Relaxed point defects in CrMnN2 (P4/mmm)

Each is one defect in a periodic cell, named by the atoms that it adds and removes. Nearby atoms may have rearranged, and its site needn't be the most stable one. Unless it was free, the lattice is the bulk crystal's, which may come from another functional.

One N vacancy (Cr20Mn20N39), relaxed in r2SCAN:
79
Lattice="2.9539 2.9539 -8.2985 8.8616 2.9539 0 2.9539 -8.8616 0" pbc="T T T"
N 7.372 -4.443 -8.266
N 10.339 -4.431 -8.287
Cr 5.906 -2.957 -8.297
Cr 8.864 -2.952 -8.292
Cr 11.819 -2.953 -8.295
N 7.382 -1.477 -8.288
N 10.339 -1.477 -8.29
N 13.307 -1.491 -8.263
Cr 8.862 0 -8.297
Cr 11.819 -0.003 -8.298
N 4.417 1.49 -8.264
N 7.384 1.477 -8.297
N 10.34 1.477 -8.297
Cr 5.904 2.953 -8.296
Cr 8.858 2.953 -8.298
N 10.351 4.443 -8.271
Mn 4.434 -4.432 -6.22
Mn 7.382 -4.434 -6.226
Mn 10.338 -4.431 -6.223
N 5.911 -3.004 -6.224
N 11.865 -2.951 -6.224
N 8.869 -2.94 -6.219
Mn 4.431 -1.478 -6.224
Mn 7.394 -1.489 -6.224
Mn 10.351 -1.467 -6.221
N 2.95 0.05 -6.225
N 5.921 -0.009 -6.227
N 8.863 0 -6.224
N 11.802 0.008 -6.227
Mn 4.427 1.478 -6.22
Mn 7.373 1.467 -6.224
Mn 10.33 1.489 -6.228
N 8.854 2.939 -6.223
N 5.857 2.951 -6.223
Mn 10.342 4.435 -6.231
Cr 8.858 -5.906 -4.151
N 4.441 -4.442 -4.177
N 7.37 -4.446 -4.186
N 10.339 -4.431 -4.15
Cr 5.908 -2.957 -4.15
Cr 11.818 -2.955 -4.152
N 4.431 -1.476 -4.15
N 7.385 -1.478 -4.153
Cr 2.954 0.003 -4.152
Cr 5.91 -0.002 -4.151
Cr 8.863 0 -4.151
Cr 11.813 0.004 -4.151
N 1.493 1.492 -4.195
N 4.42 1.489 -4.174
N 7.384 1.478 -4.16
N 10.339 1.477 -4.156
Cr 8.865 2.958 -4.156
Cr 5.908 -5.907 -4.064
Cr 8.86 -2.959 -4.15
N 10.339 -1.479 -4.149
Mn 4.44 -7.376 -2.08
N 5.903 -5.91 -2.056
N 8.861 -5.907 -2.074
Mn 4.421 -4.422 -2.068
Mn 7.387 -4.431 -2.072
Mn 10.339 -4.431 -2.076
N 2.952 -2.954 -2.077
N 5.907 -2.951 -2.075
N 8.862 -2.962 -2.074
N 11.812 -2.951 -2.075
Mn 1.477 -1.475 -2.076
Mn 4.429 -1.477 -2.076
Mn 7.386 -1.479 -2.074
Mn 10.338 -1.478 -2.075
N 2.958 -0.002 -2.075
N 5.91 0.005 -2.075
N 8.863 -0.003 -2.076
Mn 4.439 1.468 -2.067
Mn 7.377 1.47 -2.083
N 8.867 2.96 -2.09
Cr 8.862 2.955 -0.085
Cr 2.95 -2.953 0
N 10.338 -1.477 -0.007
Cr 8.863 0.002 -0.001
